Relaxed surfaces of BiIn3Pb2S8 (C2/m)

Miller indices refer to the conventional cell with roughly a = 13.4 Å, b = 7.8 Å, c = 8.1 Å, beta = 123.6°. A slab's termination, or an adsorbate's site, needn't be the most stable one. Unless it was free, the lattice is the bulk crystal's, which may come from another functional.

A (001) slab (4 Bi, 12 In, 8 Pb and 32 S atoms), relaxed in r2SCAN:
56
Lattice="7.929 0 0 0 13.1741 0 0 0 28.0539" pbc="T T F"
Pb 5.992 0.976 7.508
Pb 5.902 7.563 7.508
S 6.065 3.169 9.028
S 7.756 6.328 9.049
S 5.828 9.757 9.028
S 4.138 12.915 9.049
S 4.062 6.465 9.141
S 7.831 13.052 9.141
S 1.853 3.322 9.164
S 2.112 9.909 9.164
In 0.021 2.096 10.585
Bi 3.926 2.094 10.551
In 1.947 5.357 10.584
Bi 0.039 8.681 10.551
In 3.943 8.683 10.585
In 2.018 11.945 10.584
In 5.923 5.436 10.676
In 5.971 12.023 10.676
S 1.895 0.854 11.992
S 2.069 7.441 11.992
S 6.067 1.027 12.12
S 7.851 4.279 12.104
S 5.827 7.614 12.12
S 4.043 10.866 12.104
S 4.011 4.371 12.162
S 7.883 10.958 12.162
Pb 5.931 3.117 13.942
Pb 5.963 9.704 13.942
Pb 1.966 3.206 14.112
Pb 1.998 9.793 14.112
S 0.046 1.952 15.892
S 2.102 5.296 15.934
S 3.918 8.539 15.892
S 1.862 11.883 15.934
S 3.886 2.044 15.95
S 0.078 8.632 15.95
S 5.86 5.47 16.062
S 6.034 12.057 16.062
In 1.958 0.888 17.378
In 2.006 7.475 17.378
In 5.911 0.966 17.47
In 3.986 4.228 17.469
Bi 7.89 4.23 17.503
In 5.982 7.553 17.47
Bi 4.003 10.817 17.503
In 7.908 10.815 17.469
S 5.817 3.002 18.89
S 3.867 6.445 18.913
S 6.076 9.589 18.89
S 0.098 13.033 18.913
S 2.101 3.154 19.026
S 0.173 6.583 19.004
S 1.864 9.741 19.026
S 3.791 13.17 19.004
Pb 2.027 5.348 20.546
Pb 1.937 11.935 20.546

A (001) slab (2 Bi, 6 In, 4 Pb and 16 S atoms), relaxed in r2SCAN with the first 11 atoms held:
28
Lattice="7.6881 0 0 -3.5994 6.7935 0 0 0 26.2278" pbc="T T F"
In 2.038 1.087 10.628
In 5.882 1.087 10.628
Bi 0.238 4.484 10.628
In 4.082 4.484 10.628
S 0.156 2.085 12.092
S 3.999 2.22 12.127
S 2.32 5.679 12.092
S -1.738 5.673 12.201
Pb -1.687 3.329 14.027
Pb 0.358 6.726 14.027
S 6.052 0.984 15.853
Pb 0.058 2.274 7.368
Pb 2.107 5.678 7.368
S 2.171 3.321 8.765
S -3.562 6.771 8.929
S 4.009 0.07 9.02
S 5.904 3.218 9.02
S 0.233 4.487 15.626
S 2.07 1.033 15.829
S 4.145 4.481 15.829
In -1.534 5.55 17.316
Bi 4.099 2.16 17.419
In 0.298 2.04 17.57
In 2.425 5.575 17.57
S -1.532 3.328 18.722
S 0.431 6.589 18.722
S 2.139 3.34 18.789
S -3.333 6.633 18.807

A (11-1) slab (2 Bi, 6 In, 4 Pb and 16 S atoms), relaxed in r2SCAN with the first 14 atoms held:
28
Lattice="7.6881 0 0 -0.2384 8.1426 0 0 0 23.2794" pbc="T T F"
S 5.607 1.88 9.994
S 1.976 1.968 10.059
Bi 0 0 10.187
In 3.844 0 10.187
Pb -0.119 4.071 10.187
S 5.473 6.175 10.314
S 1.843 6.262 10.379
S 3.928 0.004 12.901
Pb 1.925 2.201 13.022
S 3.768 4.501 13.049
In 1.806 6.272 13.022
In 5.65 6.272 13.022
S -0.156 8.043 12.995
S -0.077 4.398 13.143
S 3.79 3.339 6.673
S 7.649 0.247 7.163
S 7.5 3.784 7.391
Pb 5.188 5.752 7.421
In 5.678 1.838 7.473
In 1.796 2.012 7.495
S 3.563 8.079 7.586
In 0.07 4.25 15.645
S 5.775 6.38 15.588
Pb 4.384 0.497 15.729
Bi 3.813 4.439 15.747
S 1.684 6.235 15.692
S 1.92 2.398 15.773
S 5.93 2.732 16.373
